Relaxed crystal structures

La2PdAs2 (P63/mmc), relaxed in r2SCAN:
{"group": "P6_3/mmc", "cell": {"a": 4.402, "c": 15.152}, "sites": [["La", "4f", "1/3", "2/3", 0.1182], ["Pd", "2b", 0, 0, 0.25], ["As", "2a", 0, 0, 0], ["As", "2d", "1/3", "2/3", 0.75]]}

Y2PdAs2 (P63/mmc), relaxed in r2SCAN:
{"group": "P6_3/mmc", "cell": {"a": 4.248, "c": 14.135}, "sites": [["Y", "4f", "1/3", "2/3", 0.1157], ["Pd", "2b", 0, 0, 0.25], ["As", "2a", 0, 0, 0], ["As", "2d", "1/3", "2/3", 0.75]]}

Y2PtAs2 (R-3m), relaxed in r2SCAN:
{"group": "R-3m", "cell": {"a": 4.226, "c": 43.064}, "sites": [["Y", "3a", 0, 0, 0], ["Y", "3b", 0, 0, 0.5], ["Y", "6c", 0, 0, 0.0906], ["Pt", "6c", 0, 0, 0.2898], ["As", "6c", 0, 0, 0.205], ["As", "6c", 0, 0, 0.3807]]}

Y2PtAs2 (Ibam), relaxed in r2SCAN:
{"group": "Ibam", "cell": {"a": 11.803, "b": 6.701, "c": 5.754}, "sites": [["Y", "8j", 0.369, 0.1965, 0], ["Pt", "4a", 0, 0, 0.25], ["As", "8j", 0.1259, 0.2635, 0]]}

Y2PtAs2 (P63/mmc), relaxed in r2SCAN:
{"group": "P6_3/mmc", "cell": {"a": 4.231, "c": 28.609}, "sites": [["Y", "2a", 0, 0, 0], ["Y", "2c", "1/3", "2/3", 0.25], ["Y", "4f", "1/3", "2/3", 0.1146], ["Pt", "4f", "1/3", "2/3", 0.6872], ["As", "4f", "1/3", "2/3", 0.5576], ["As", "4e", 0, 0, 0.1782]]}
